Relaxed structures from a DFT study of these cases:
- tetraisopropoxohafnium adsorbed on a full inhibitor layer of acetic acid (bound by AcOH + NH2* → C2H3O2* + NH3; 4.3 per nm²) on amorphous Si3N4 with 4.3 NH2 and 4.3 NH per nm²
- the reaction N-H* + Hf(OiPr)4 → N-Hf(OiPr)3* + iPrOH (Hf(OiPr)4 = tetraisopropoxohafnium) at a full inhibitor layer of acetic acid (bound by AcOH + NH2* → C2H3O2* + NH3; 4.3 per nm²) on amorphous Si3N4 with 4.3 NH2 and 4.3 NH per nm²
- the reaction [C2H3O2]* + Hf(OiPr)4 → OiPr* + [C2H3O2]Hf(OiPr)3 (Hf(OiPr)4 = tetraisopropoxohafnium) at a full inhibitor layer of acetic acid (bound by AcOH + NH2* → C2H3O2* + NH3; 4.3 per nm²) on amorphous Si3N4 with 4.3 NH2 and 4.3 NH per nm²
- tetraisopropoxohafnium adsorbed on a full inhibitor layer of acetic acid (bound by AcOH + NH2* → C2H3O2* + NH3; 4.3 per nm²), less one molecule per cell, on amorphous Si3N4 with 4.3 NH2 and 4.3 NH per nm²
- the reaction N-H* + Hf(OiPr)4 → N-Hf(OiPr)3* + iPrOH (Hf(OiPr)4 = tetraisopropoxohafnium) at a full inhibitor layer of acetic acid (bound by AcOH + NH2* → C2H3O2* + NH3; 4.3 per nm²), less one molecule per cell, on amorphous Si3N4 with 4.3 NH2 and 4.3 NH per nm²
- the reaction [C2H3O2]* + Hf(OiPr)4 → OiPr* + [C2H3O2]Hf(OiPr)3 (Hf(OiPr)4 = tetraisopropoxohafnium) at a full inhibitor layer of acetic acid (bound by AcOH + NH2* → C2H3O2* + NH3; 4.3 per nm²), less one molecule per cell, on amorphous Si3N4 with 4.3 NH2 and 4.3 NH per nm²

They can include metastable forms and reference structures, such as a clean host or a free molecule. Learned potentials proposed many of the starting structures, and made any amorphous part.

A slab (C22H61HfN41O14Si31), relaxed in r2SCAN+rVV10 with the first 39 atoms held:
170
Lattice="10.7284 0 0 0.5929 10.8538 0 0 0 30" pbc="T T F"
H 2.188 4.547 6
H 5.754 2.33 6.18
H 10.494 4.261 6.169
H 3.997 7.335 6.398
H 6.981 8.052 6.418
H 3.483 2.948 6.589
H 6.258 10.457 6.727
H 5.228 4.859 6.786
Si 1.007 4.577 6.898
H 1.956 8.568 7.009
H 10.335 1.802 7.178
N 3.734 6.919 7.282
Si 5.192 1.868 7.478
N 3.711 2.662 7.536
N 8.811 6.255 7.483
H 2.967 10.382 7.474
N 5.474 0.144 7.553
H 8.732 0.884 7.606
H 11.187 8.916 7.608
N 0.959 6.191 7.706
Si 7.428 7.49 7.714
N 8.138 0.096 7.828
Si 4.791 5.75 7.882
Si 2.231 7.385 7.867
N 10.335 8.554 8.019
N 1.193 3.546 8.275
Si 10.277 6.88 8.401
N 3.258 10.443 8.433
Si 10.619 2.415 8.501
N 6.178 6.616 8.522
Si 6.697 0.455 8.707
N 6.376 2.136 8.839
Si 2.889 3.427 8.774
Si 9.291 9.658 8.783
Si 8.696 4.95 8.914
N 7.897 8.588 8.904
N 9.094 3.269 8.985
N 3.942 4.813 9.137
N 2.371 7.853 9.543
Si 2.259 0.794 9.616
N 0.536 1.143 9.571
Si 3.479 9.261 9.634
Si 7.492 3.036 9.839
N 9.809 5.946 9.79
N 7.272 4.744 9.887
N 3.076 2.264 9.988
N 4.976 8.64 10.019
Si 6.633 8.921 10.032
Si 6.417 6.201 10.212
N 7.107 10.529 10.339
N 9.641 10.517 10.319
Si 3.927 5.094 10.828
N 3.409 10.558 10.808
Si 10.519 0.265 10.903
Si 1.958 7.069 11.1
N 7.043 7.59 11.076
N 5.008 6.293 11.236
N 2.288 5.336 11.254
N 7.773 2.489 11.476
Si 10.028 5.747 11.462
Si 8.421 10.317 11.515
Si 3.671 2.456 11.599
N 4.66 3.801 11.628
Si 4.697 7.944 11.632
N 0.955 9.685 11.618
N 11.1 7.058 11.742
N 10.504 4.109 11.878
N 4.754 1.258 12.134
N 3.029 7.994 12.14
N 10.478 1.362 12.285
Si 9.416 2.746 12.29
Si 1.454 4.239 12.335
Si 4.381 10.714 12.252
Si 10.638 8.568 12.438
N 8.952 8.848 12.381
Si 6.441 1.729 12.519
N 8.722 6.026 12.524
Si 7.921 7.498 12.506
N 2.225 2.702 12.554
H 4.896 4.108 12.57
N 5.265 9.282 12.6
Si 2.14 9.366 12.84
N 7.373 0.364 12.88
Si 1.284 1.396 13.207
H 8.45 5.353 13.231
N 2.94 10.842 13.303
H 5.647 9.19 13.531
O 6.209 2.726 13.843
O 8.913 3.021 13.839
O 1.397 4.992 13.848
H 7.961 10.755 13.777
O 6.977 7.58 13.892
N 0.874 8.794 13.871
O 3.615 5.253 14.062
C 2.494 5.383 14.507
H 0.957 8.122 14.618
O 0.82 1.755 14.745
O 7.175 5.541 14.836
C 6.663 6.63 14.813
C 5.543 2.225 14.921
O 5.2 1.063 14.971
H 9.785 5.087 14.953
C 9.092 3.068 15.15
H 4.752 7.44 15.204
H 9.786 10.073 15.333
H 7.421 9.398 15.531
H 5.109 4.198 15.568
C 9.719 4.3 15.696
C 1.702 1.889 15.803
C 2.205 6.018 15.833
C 5.627 7.119 15.771
O 8.718 2.138 15.851
H 2.629 7.024 15.853
H 9.45 7.684 15.851
H 3.114 10.827 15.921
O 2.212 2.953 16.027
C 5.336 3.225 15.994
H 10.721 4.025 16.031
H 1.141 6.06 16.048
H 7.018 0.159 16.208
H 6.007 7.982 16.318
C 9.398 9.803 16.327
C 7.889 9.968 16.338
H 5.352 6.326 16.46
C 1.911 0.624 16.555
H 4.536 2.884 16.645
H 6.263 3.293 16.573
H 9.153 4.629 16.568
H 2.707 5.432 16.604
C 9.804 8.367 16.631
H 0.953 0.128 16.73
H 10.891 8.291 16.702
H 7.479 9.625 17.294
O 9.976 10.661 17.275
H 2.426 0.823 17.491
H 9.382 8.05 17.589
H 0.961 4.449 18.041
Hf 9.115 1.55 18.135
O 10.72 2.662 18.068
O 7.417 2.516 18.365
H 4.989 1.519 18.609
H 5.204 4.103 18.615
H 2.557 2.735 18.768
C 0.63 3.7 18.777
H 9.507 4.735 19.206
H 6.653 4.827 19.337
H 0.667 9.741 19.415
C 5.565 1.541 19.538
C 6.575 2.677 19.496
C 1.858 3.158 19.49
C 5.904 4.042 19.451
H 6.082 0.584 19.643
C 10.383 4.361 19.742
O 9.179 0.894 19.958
H 2.371 3.948 20.043
H 1.56 2.376 20.194
H 10.849 5.199 20.266
H 4.873 1.654 20.376
H 7.195 2.623 20.403
H 5.349 4.225 20.374
H 10.045 3.632 20.485
H 9.156 9.868 20.464
C 0.568 9.969 20.478
C 9.935 10.593 20.748
H 1.358 10.671 20.76
H 0.701 9.048 21.05
C 9.158 0.103 22.212
H 8.187 0.577 22.366
H 9.936 0.806 22.519
H 9.813 10.071 22.847

A slab (C22H61HfN41O14Si31), relaxed in r2SCAN+rVV10 with the first 39 atoms held:
170
Lattice="10.7284 0 0 0.5929 10.8538 0 0 0 30" pbc="T T F"
H 2.188 4.547 6
H 5.754 2.33 6.18
H 10.494 4.261 6.169
H 3.997 7.335 6.398
H 6.981 8.052 6.418
H 3.483 2.948 6.589
H 6.258 10.457 6.727
H 5.228 4.859 6.786
Si 1.007 4.577 6.898
H 1.956 8.568 7.009
H 10.335 1.802 7.178
N 3.734 6.919 7.282
Si 5.192 1.868 7.478
N 3.711 2.662 7.536
N 8.811 6.255 7.483
H 2.967 10.382 7.474
N 5.474 0.144 7.553
H 8.732 0.884 7.606
H 11.187 8.916 7.608
N 0.959 6.191 7.706
Si 7.428 7.49 7.714
N 8.138 0.096 7.828
Si 4.791 5.75 7.882
Si 2.231 7.385 7.867
N 10.335 8.554 8.019
N 1.193 3.546 8.275
Si 10.277 6.88 8.401
N 3.258 10.443 8.433
Si 10.619 2.415 8.501
N 6.178 6.616 8.522
Si 6.697 0.455 8.707
N 6.376 2.136 8.839
Si 2.889 3.427 8.774
Si 9.291 9.658 8.783
Si 8.696 4.95 8.914
N 7.897 8.588 8.904
N 9.094 3.269 8.985
N 3.942 4.813 9.137
N 2.371 7.853 9.543
Si 2.262 0.794 9.618
N 0.54 1.15 9.582
Si 3.477 9.261 9.638
Si 7.489 3.037 9.841
N 9.796 5.96 9.789
N 7.271 4.746 9.886
N 3.094 2.258 9.98
N 4.974 8.632 10.005
Si 6.627 8.924 10.024
Si 6.415 6.201 10.213
N 7.107 10.53 10.341
N 9.649 10.517 10.31
Si 3.935 5.086 10.831
N 3.409 10.56 10.816
Si 10.523 0.258 10.909
Si 1.971 7.065 11.101
N 7.024 7.599 11.087
N 5.008 6.289 11.241
N 2.299 5.332 11.262
N 7.763 2.495 11.481
Si 10.031 5.741 11.453
Si 8.431 10.291 11.502
Si 3.675 2.451 11.593
N 4.671 3.792 11.631
Si 4.712 7.947 11.632
N 0.963 9.672 11.61
N 0.387 7.039 11.742
N 10.504 4.094 11.809
N 3.038 7.999 12.135
N 4.745 1.256 12.166
N 10.467 1.352 12.305
Si 9.417 2.752 12.273
Si 1.438 4.226 12.308
N 8.978 8.826 12.345
Si 4.364 10.713 12.272
Si 10.652 8.548 12.428
Si 6.442 1.7 12.514
N 2.217 2.694 12.518
N 8.723 6.011 12.521
Si 7.94 7.491 12.496
H 4.904 4.099 12.574
N 5.223 9.282 12.624
Si 2.136 9.36 12.848
N 7.319 0.295 12.856
Si 1.289 1.409 13.212
H 8.521 5.347 13.26
N 2.916 10.847 13.323
H 5.905 9.301 13.365
H 7.667 0.101 13.785
O 9.03 3.21 13.824
O 6.253 2.638 13.895
O 1.326 4.902 13.854
O 7.016 7.654 13.879
N 0.864 8.79 13.866
O 3.543 5.101 14.138
C 2.417 5.147 14.594
O 0.929 1.975 14.727
C 6.488 6.731 14.715
H 0.899 8.234 14.711
O 6.895 5.597 14.776
H 4.517 7.472 14.877
O 5.387 0.901 15.045
C 5.654 2.079 14.984
C 8.945 2.667 15.054
O 8.73 1.496 15.255
H 9.441 9.696 15.314
H 9.449 7.226 15.509
C 5.376 7.301 15.531
H 4.882 3.946 15.639
H 0.739 10.505 15.572
H 5.666 8.267 15.948
H 7.856 9.15 15.875
C 1.02 1.554 16.009
H 10.129 4.154 15.97
H 8.4 4.488 15.981
C 2.087 5.425 16.019
H 2.438 10.463 16.013
C 5.378 3.072 16.063
C 9.145 3.703 16.111
H 1.183 6.029 16.096
C 8.913 9.215 16.137
C 0.889 0.091 16.234
H 5.092 6.604 16.314
C 9.502 7.845 16.42
H 6.324 3.421 16.48
H 1.881 4.459 16.494
H 2.919 5.911 16.525
H 4.776 2.605 16.838
O 10.88 7.98 16.755
O 1.175 2.366 16.89
H 9.01 9.851 17.02
H 9.082 3.254 17.1
H 7.719 6.949 17.277
H 4.516 9.736 17.274
H 1.222 10.778 17.276
C 8.764 7.127 17.541
H 9.23 6.164 17.759
O 2.983 8.632 18.038
H 9.173 0.633 18.336
C 4.136 9.421 18.258
H 0.436 4.641 18.433
H 5.406 7.676 18.398
Hf 1.157 8.122 18.426
H 2.468 0.435 18.545
H 8.78 7.738 18.451
H 2.864 4.432 18.866
C 5.195 8.586 18.959
H 10.619 1.264 19.135
H 6.125 9.149 19.067
C 3.795 10.668 19.061
H 4.098 0.417 19.227
C 9.622 0.851 19.307
O 1.113 6.387 19.253
C 0.848 5.005 19.386
O 11.014 9.445 19.497
H 1.951 3.181 19.714
C 2.14 4.255 19.662
H 9.014 1.614 19.8
H 4.842 8.298 19.952
H 3.388 10.382 20.035
C 10.296 10.456 20.171
H 9.627 5.331 20.259
H 9.28 10.077 20.345
C 10.547 4.786 20.48
H 10.307 3.724 20.569
H 2.572 4.589 20.609
H 0.638 0.284 21.351
H 10.935 5.138 21.438
C 10.955 10.738 21.51
H 9.785 0.619 22.076
H 11.032 9.825 22.101

A slab (C22H61HfN41O14Si31), relaxed in r2SCAN+rVV10 with the first 39 atoms held:
170
Lattice="10.7284 0 0 0.5929 10.8538 0 0 0 30" pbc="T T F"
H 2.188 4.547 6
H 5.754 2.33 6.18
H 10.494 4.261 6.169
H 3.997 7.335 6.398
H 6.981 8.052 6.418
H 3.483 2.948 6.589
H 6.258 10.457 6.727
H 5.228 4.859 6.786
Si 1.007 4.577 6.898
H 1.956 8.568 7.009
H 10.335 1.802 7.178
N 3.734 6.919 7.282
Si 5.192 1.868 7.478
N 3.711 2.662 7.536
N 8.811 6.255 7.483
H 2.967 10.382 7.474
N 5.474 0.144 7.553
H 8.732 0.884 7.606
H 11.187 8.916 7.608
N 0.959 6.191 7.706
Si 7.428 7.49 7.714
N 8.138 0.096 7.828
Si 4.791 5.75 7.882
Si 2.231 7.385 7.867
N 10.335 8.554 8.019
N 1.193 3.546 8.275
Si 10.277 6.88 8.401
N 3.258 10.443 8.433
Si 10.619 2.415 8.501
N 6.178 6.616 8.522
Si 6.697 0.455 8.707
N 6.376 2.136 8.839
Si 2.889 3.427 8.774
Si 9.291 9.658 8.783
Si 8.696 4.95 8.914
N 7.897 8.588 8.904
N 9.094 3.269 8.985
N 3.942 4.813 9.137
N 2.371 7.853 9.543
Si 2.259 0.795 9.616
N 0.536 1.142 9.57
Si 3.479 9.261 9.634
Si 7.491 3.036 9.839
N 9.811 5.945 9.79
N 7.273 4.745 9.889
N 3.077 2.264 9.989
N 4.975 8.639 10.018
Si 6.632 8.922 10.031
Si 6.417 6.202 10.212
N 7.108 10.529 10.339
N 9.642 10.515 10.318
Si 3.927 5.094 10.829
N 3.409 10.558 10.808
Si 10.519 0.264 10.901
Si 1.957 7.071 11.101
N 7.041 7.591 11.077
N 5.007 6.294 11.236
N 2.287 5.338 11.254
N 7.772 2.489 11.477
Si 10.029 5.748 11.462
Si 8.422 10.315 11.514
Si 3.671 2.457 11.6
N 4.659 3.803 11.631
Si 4.696 7.945 11.633
N 0.954 9.685 11.62
N 11.099 7.06 11.743
N 10.503 4.11 11.883
N 4.754 1.258 12.135
N 3.028 7.997 12.14
N 10.478 1.363 12.281
Si 9.416 2.746 12.289
Si 1.455 4.242 12.337
Si 4.381 10.714 12.252
Si 10.637 8.569 12.441
N 8.952 8.847 12.382
Si 6.44 1.727 12.52
N 8.726 6.029 12.525
Si 7.92 7.499 12.506
N 2.224 2.704 12.553
H 4.897 4.11 12.572
N 5.264 9.283 12.601
Si 2.139 9.368 12.841
N 7.373 0.361 12.879
Si 1.282 1.398 13.202
H 8.412 5.34 13.199
N 2.938 10.845 13.301
H 5.662 9.196 13.526
O 6.208 2.717 13.846
O 8.91 3.002 13.841
O 1.399 4.999 13.847
H 7.963 10.754 13.777
O 6.981 7.579 13.897
N 0.873 8.796 13.874
O 3.616 5.279 14.07
C 2.491 5.401 14.509
H 0.959 8.128 14.624
O 0.818 1.749 14.743
O 7.096 5.491 14.743
C 6.644 6.606 14.786
C 5.555 2.201 14.926
H 9.797 5.109 14.891
O 5.226 1.035 14.969
C 9.11 3.089 15.147
H 4.835 7.58 15.315
H 9.906 10.181 15.48
H 5.001 4.135 15.58
H 7.583 9.346 15.567
C 9.682 4.359 15.665
C 1.728 1.901 15.773
C 2.192 6.037 15.832
C 5.681 7.102 15.812
O 8.788 2.162 15.878
O 2.279 2.955 15.94
H 2.657 7.024 15.873
H 3.07 10.813 15.937
C 5.346 3.195 16.004
H 1.126 6.118 16.024
H 9.645 7.773 15.991
H 10.65 4.115 16.107
H 7.048 0.133 16.216
H 5.338 6.275 16.425
H 6.168 7.854 16.434
C 7.971 9.962 16.383
H 6.305 3.363 16.503
H 9.035 4.715 16.468
C 9.485 9.886 16.454
C 1.924 0.66 16.569
H 2.65 5.424 16.61
H 4.631 2.802 16.718
H 0.96 0.212 16.814
C 9.953 8.473 16.776
H 11.042 8.444 16.867
H 7.533 9.614 17.325
O 9.962 10.77 17.435
H 2.495 0.881 17.466
H 9.524 8.141 17.725
O 10.825 2.746 18.059
H 1.782 3.866 18.123
Hf 9.169 1.719 18.187
O 7.542 2.828 18.327
H 10.542 5.383 18.33
H 5.603 4.716 18.363
C 0.952 3.596 18.792
H 4.981 2.313 18.946
H 7.169 5.367 18.882
C 6.336 4.723 19.174
C 10.94 4.862 19.203
C 6.828 3.31 19.452
H 2.029 1.952 19.689
H 0.871 5.548 19.74
C 5.683 2.365 19.782
H 10.103 4.606 19.86
H 6.069 1.362 19.972
C 1.521 2.866 19.999
H 10.236 9.507 19.965
O 9.222 1.248 20.055
H 5.862 5.15 20.061
H 7.506 3.341 20.318
H 2.239 3.495 20.53
H 8.595 9.769 20.568
H 0.714 2.597 20.684
H 5.14 2.7 20.669
C 9.655 9.839 20.826
C 9.415 0.424 21.175
H 10.481 0.467 21.448
H 9.852 9.171 21.667
H 7.532 0.917 22.096
C 8.596 0.953 22.341
H 8.865 1.988 22.556
H 8.765 0.356 23.24

A slab (C10H33N41O10Si31), relaxed in r2SCAN+rVV10 with the first 39 atoms held:
125
Lattice="10.7284 0 0 0.5929 10.8538 0 0 0 25" pbc="T T F"
H 2.188 4.547 6
H 5.754 2.33 6.18
H 10.494 4.261 6.169
H 3.997 7.335 6.398
H 6.981 8.052 6.418
H 3.483 2.948 6.589
H 6.258 10.457 6.727
H 5.228 4.859 6.786
Si 1.007 4.577 6.898
H 1.956 8.568 7.009
H 10.335 1.802 7.179
N 3.734 6.919 7.282
Si 5.192 1.868 7.478
N 3.711 2.662 7.536
N 8.811 6.255 7.483
H 2.967 10.382 7.474
N 5.474 0.144 7.553
H 8.732 0.884 7.606
H 11.187 8.916 7.608
N 0.959 6.191 7.706
Si 7.428 7.49 7.714
N 8.138 0.096 7.828
Si 4.791 5.75 7.882
Si 2.231 7.385 7.867
N 10.335 8.554 8.019
N 1.193 3.546 8.275
Si 10.277 6.88 8.401
N 3.258 10.443 8.433
Si 10.619 2.415 8.501
N 6.178 6.616 8.522
Si 6.697 0.455 8.707
N 6.376 2.136 8.839
Si 2.889 3.427 8.774
Si 9.291 9.658 8.783
Si 8.696 4.95 8.914
N 7.897 8.588 8.904
N 9.094 3.269 8.985
N 3.942 4.813 9.137
N 2.371 7.853 9.543
Si 2.262 0.793 9.617
N 0.539 1.148 9.575
Si 3.481 9.259 9.636
Si 7.491 3.038 9.842
N 9.795 5.963 9.791
N 7.271 4.747 9.885
N 3.081 2.264 9.989
N 4.976 8.627 10.001
Si 6.627 8.925 10.022
Si 6.415 6.202 10.215
N 7.104 10.531 10.34
N 9.646 10.523 10.307
Si 3.934 5.084 10.831
N 3.412 10.558 10.809
Si 10.519 0.265 10.901
Si 1.978 7.065 11.101
N 7.01 7.608 11.103
N 5.008 6.285 11.24
N 2.302 5.331 11.273
N 7.768 2.5 11.483
Si 10.035 5.746 11.454
Si 8.427 10.297 11.5
Si 3.668 2.452 11.601
N 4.664 3.792 11.638
Si 4.729 7.945 11.637
N 0.965 9.686 11.614
N 0.394 7.043 11.744
N 10.509 4.102 11.821
N 3.047 8.003 12.13
N 4.746 1.254 12.15
N 10.463 1.358 12.29
Si 9.417 2.76 12.278
Si 1.441 4.231 12.328
N 8.989 8.83 12.325
Si 4.368 10.709 12.264
Si 10.66 8.557 12.421
Si 6.436 1.703 12.504
N 2.219 2.699 12.55
N 8.718 6.01 12.515
Si 7.951 7.499 12.501
H 4.906 4.101 12.577
N 5.214 9.277 12.644
Si 2.147 9.361 12.84
N 7.284 0.279 12.858
Si 1.278 1.394 13.202
H 8.578 5.39 13.306
H 5.991 9.351 13.283
N 2.923 10.847 13.304
H 7.767 0.216 13.75
O 9.06 3.179 13.847
O 6.258 2.673 13.863
O 1.314 4.949 13.858
O 7.059 7.684 13.897
N 0.877 8.783 13.871
O 3.518 5.223 14.177
C 2.374 5.353 14.564
H 0.98 8.074 14.582
O 0.848 1.805 14.738
C 6.684 6.82 14.867
O 5.254 1.022 15.03
C 5.616 2.174 14.96
C 8.954 2.557 15.043
O 7.172 5.724 14.993
H 4.741 7.6 15.106
O 8.632 1.402 15.17
H 4.834 4.029 15.603
C 5.616 7.407 15.731
H 2.889 0.177 15.93
C 1.606 1.835 15.872
C 2.014 5.981 15.877
C 5.415 3.203 16.017
H 0.944 6.161 15.962
H 2.576 6.906 16.004
H 10.306 3.819 16.06
H 8.633 4.37 16.096
H 5.949 8.369 16.126
C 9.271 3.488 16.166
H 1.789 10.615 16.209
H 6.377 3.621 16.312
C 1.969 0.496 16.427
O 1.904 2.889 16.371
H 5.358 6.722 16.533
H 2.314 5.291 16.666
H 4.9 2.76 16.864
H 9.135 2.983 17.119
H 2.157 0.586 17.494

A slab (C10H33N41O10Si31), relaxed in r2SCAN+rVV10 with the first 39 atoms held:
125
Lattice="10.7284 0 0 0.5929 10.8538 0 0 0 25" pbc="T T F"
H 2.188 4.547 6
H 5.754 2.33 6.18
H 10.494 4.261 6.169
H 3.997 7.335 6.398
H 6.981 8.052 6.418
H 3.483 2.948 6.589
H 6.258 10.457 6.727
H 5.228 4.859 6.786
Si 1.007 4.577 6.898
H 1.956 8.568 7.009
H 10.335 1.802 7.179
N 3.734 6.919 7.282
Si 5.192 1.868 7.478
N 3.711 2.662 7.536
N 8.811 6.255 7.483
H 2.967 10.382 7.474
N 5.474 0.144 7.553
H 8.732 0.884 7.606
H 11.187 8.916 7.608
N 0.959 6.191 7.706
Si 7.428 7.49 7.714
N 8.138 0.096 7.828
Si 4.791 5.75 7.882
Si 2.231 7.385 7.867
N 10.335 8.554 8.019
N 1.193 3.546 8.275
Si 10.277 6.88 8.401
N 3.258 10.443 8.433
Si 10.619 2.415 8.501
N 6.178 6.616 8.522
Si 6.697 0.455 8.707
N 6.376 2.136 8.839
Si 2.889 3.427 8.774
Si 9.291 9.658 8.783
Si 8.696 4.95 8.914
N 7.897 8.588 8.904
N 9.094 3.269 8.985
N 3.942 4.813 9.137
N 2.371 7.853 9.543
Si 2.26 0.793 9.617
N 0.537 1.142 9.573
Si 3.485 9.26 9.635
Si 7.493 3.038 9.837
N 9.796 5.962 9.79
N 7.269 4.744 9.878
N 3.08 2.263 9.989
N 4.979 8.63 10.016
Si 6.634 8.919 10.033
Si 6.419 6.199 10.212
N 7.105 10.53 10.344
N 9.642 10.506 10.316
Si 3.931 5.092 10.829
N 3.416 10.559 10.81
Si 10.514 0.26 10.901
Si 1.967 7.068 11.103
N 7.047 7.587 11.083
N 5.01 6.29 11.236
N 2.298 5.336 11.272
N 7.774 2.502 11.474
Si 10.03 5.748 11.451
Si 8.421 10.296 11.517
Si 3.667 2.456 11.603
N 4.657 3.799 11.636
Si 4.706 7.941 11.64
N 0.96 9.686 11.627
N 0.384 7.048 11.749
N 10.508 4.104 11.817
N 3.036 7.996 12.139
N 4.749 1.265 12.163
N 10.465 1.36 12.281
Si 9.417 2.762 12.275
Si 1.438 4.23 12.321
Si 4.381 10.712 12.258
Si 10.65 8.56 12.439
N 8.973 8.834 12.372
Si 6.444 1.721 12.501
N 2.216 2.698 12.545
N 8.708 5.993 12.512
Si 7.94 7.487 12.504
H 4.899 4.105 12.575
N 5.254 9.283 12.602
Si 2.146 9.362 12.847
N 7.303 0.309 12.864
Si 1.28 1.391 13.19
N 2.938 10.843 13.31
H 8.74 5.471 13.381
H 5.781 9.236 13.46
H 7.728 0.196 13.776
O 6.284 2.736 13.827
O 9.082 3.173 13.853
O 1.31 4.933 13.86
O 6.951 7.563 13.858
N 0.88 8.786 13.882
O 3.51 5.238 14.177
C 2.365 5.334 14.572
H 0.982 8.087 14.602
O 0.814 1.734 14.731
C 5.714 2.262 14.974
C 7.042 6.931 15.046
O 5.359 1.116 15.097
C 9.01 2.566 15.061
O 8.604 1.444 15.223
O 8 6.269 15.369
H 4.983 6.629 15.361
H 4.797 4.017 15.681
C 1.605 1.779 15.842
H 10.463 3.845 15.922
C 1.995 5.907 15.907
C 5.812 7.135 15.868
H 5.568 8.198 15.924
C 5.583 3.331 16.006
H 0.941 6.171 15.96
O 2.29 2.735 16.088
H 6.507 3.906 16.079
H 2.626 6.767 16.129
H 2.462 10.571 16.12
C 9.462 3.48 16.154
H 8.814 4.356 16.192
C 1.458 0.558 16.685
H 2.197 5.137 16.655
H 0.399 0.346 16.838
H 5.95 6.721 16.863
H 5.311 2.891 16.96
H 9.451 2.954 17.106
H 1.985 0.675 17.628

A slab (C22H61HfN41O14Si31), relaxed in r2SCAN+rVV10 with the first 39 atoms held:
170
Lattice="10.7284 0 0 0.5929 10.8538 0 0 0 30" pbc="T T F"
H 2.188 4.547 6
H 5.754 2.33 6.18
H 10.494 4.261 6.169
H 3.997 7.335 6.398
H 6.981 8.052 6.417
H 3.483 2.948 6.589
H 6.258 10.457 6.727
H 5.228 4.859 6.786
Si 1.007 4.577 6.898
H 1.956 8.568 7.009
H 10.335 1.802 7.178
N 3.734 6.919 7.282
Si 5.192 1.868 7.478
N 3.711 2.662 7.536
N 8.811 6.255 7.483
H 2.967 10.382 7.474
N 5.474 0.144 7.553
H 8.732 0.884 7.606
H 11.187 8.916 7.608
N 0.959 6.191 7.706
Si 7.428 7.49 7.714
N 8.138 0.096 7.828
Si 4.791 5.75 7.882
Si 2.231 7.385 7.867
N 10.335 8.554 8.019
N 1.193 3.546 8.275
Si 10.277 6.88 8.401
N 3.258 10.443 8.433
Si 10.619 2.415 8.501
N 6.178 6.616 8.522
Si 6.697 0.455 8.707
N 6.376 2.136 8.839
Si 2.889 3.427 8.774
Si 9.291 9.658 8.783
Si 8.696 4.95 8.914
N 7.897 8.588 8.904
N 9.094 3.269 8.985
N 3.942 4.813 9.137
N 2.371 7.853 9.543
Si 2.254 0.795 9.615
N 0.529 1.134 9.584
Si 3.473 9.266 9.64
Si 7.485 3.038 9.833
N 9.802 5.968 9.795
N 7.276 4.748 9.898
N 3.098 2.253 9.97
N 4.971 8.648 10.03
Si 6.631 8.918 10.031
Si 6.409 6.202 10.205
N 9.668 10.451 10.326
N 7.125 10.523 10.351
Si 3.925 5.098 10.832
N 3.383 10.561 10.817
Si 10.533 0.218 10.925
N 7.075 7.573 11.048
Si 1.95 7.083 11.113
N 2.275 5.341 11.229
N 5 6.308 11.232
N 7.753 2.483 11.463
Si 10.037 5.758 11.462
Si 8.447 10.254 11.519
Si 3.679 2.453 11.583
N 4.665 3.8 11.626
Si 4.668 7.953 11.645
N 0.947 9.667 11.723
N 10.482 4.086 11.766
N 11.108 7.056 11.793
N 4.737 1.246 12.148
Si 9.41 2.737 12.232
Si 1.416 4.208 12.245
N 3.014 7.999 12.166
N 10.459 1.345 12.286
Si 4.345 10.708 12.268
N 8.969 8.807 12.448
Si 6.436 1.668 12.488
N 2.194 2.686 12.466
Si 7.925 7.471 12.483
H 4.925 4.102 12.564
N 8.794 6.038 12.607
Si 10.665 8.543 12.576
N 5.245 9.286 12.607
N 7.358 0.301 12.845
H 8.309 5.255 13.033
Si 2.119 9.34 12.967
Si 1.284 1.404 13.174
N 2.919 10.85 13.338
H 5.694 9.236 13.509
H 7.671 0.109 13.785
O 9.014 3.222 13.769
O 1.298 4.867 13.812
O 6.867 7.493 13.796
O 6.249 2.548 13.906
O 3.507 5.253 13.905
O 6.486 5.285 14.005
N 0.9 8.712 14.056
C 2.418 5.251 14.432
C 6.272 6.419 14.359
O 0.795 1.855 14.714
H 10.054 7.073 14.924
O 5.509 0.74 15.032
C 5.774 1.921 15.008
C 8.817 2.757 15.009
H 8.379 9.166 14.956
H 4.564 7.432 15.106
O 8.637 1.601 15.291
O 2.812 2.608 15.355
C 5.381 6.811 15.481
C 1.661 2.348 15.616
H 8.085 6.793 15.66
H 7.902 4.485 15.776
H 9.656 4.559 15.791
H 5.643 3.865 15.879
C 2.204 5.639 15.854
O 10.045 7.28 15.871
C 8.803 3.903 15.977
H 4.974 5.926 15.957
C 8.25 8.92 16.008
H 1.153 5.712 16.121
H 2.733 6.567 16.07
C 5.665 2.826 16.194
H 5.94 7.415 16.191
O 3 9.108 16.203
H 5.006 9.431 16.207
C 8.647 7.486 16.279
Hf 1.103 8.738 16.25
H 7.206 9.105 16.269
H 3.379 0.732 16.486
H 2.671 4.862 16.462
H 8.869 9.599 16.591
H 4.769 2.569 16.75
H 6.535 2.647 16.828
C 4.165 9.498 16.908
C 1.038 2.539 16.959
H 0.458 3.463 16.958
H 8.793 3.548 17.004
O 11.023 10.307 17.085
H 0.363 1.71 17.157
C 3.468 0.086 17.353
H 8.101 0.599 17.596
H 1.817 2.614 17.715
C 8.495 7.083 17.723
H 4.381 7.534 17.822
H 4.371 0.374 17.897
H 8.823 6.057 17.889
O 1.143 7.697 17.919
H 2.604 0.212 18.009
H 7.445 7.162 18.009
C 4.404 8.586 18.101
H 9.292 1.7 18.274
H 2.852 5.663 18.331
C 8.824 0.722 18.4
H 11.046 5.905 18.44
H 9.071 7.745 18.366
C 10.463 10.47 18.388
H 5.373 8.81 18.556
H 9.962 9.532 18.66
H 3.626 8.746 18.85
C 0.99 6.672 18.863
H 0.712 0.829 19.248
C 2.316 6.002 19.214
H 8.302 0.717 19.36
H 1.57 9.933 19.382
C 0.819 10.722 19.422
H 2.959 6.696 19.757
H 2.133 5.137 19.856
H 10.151 7.707 19.987
C 11.103 7.207 20.154
H 11.114 10.736 20.425
H 1.057 7.924 20.615
H 10.937 6.39 20.86
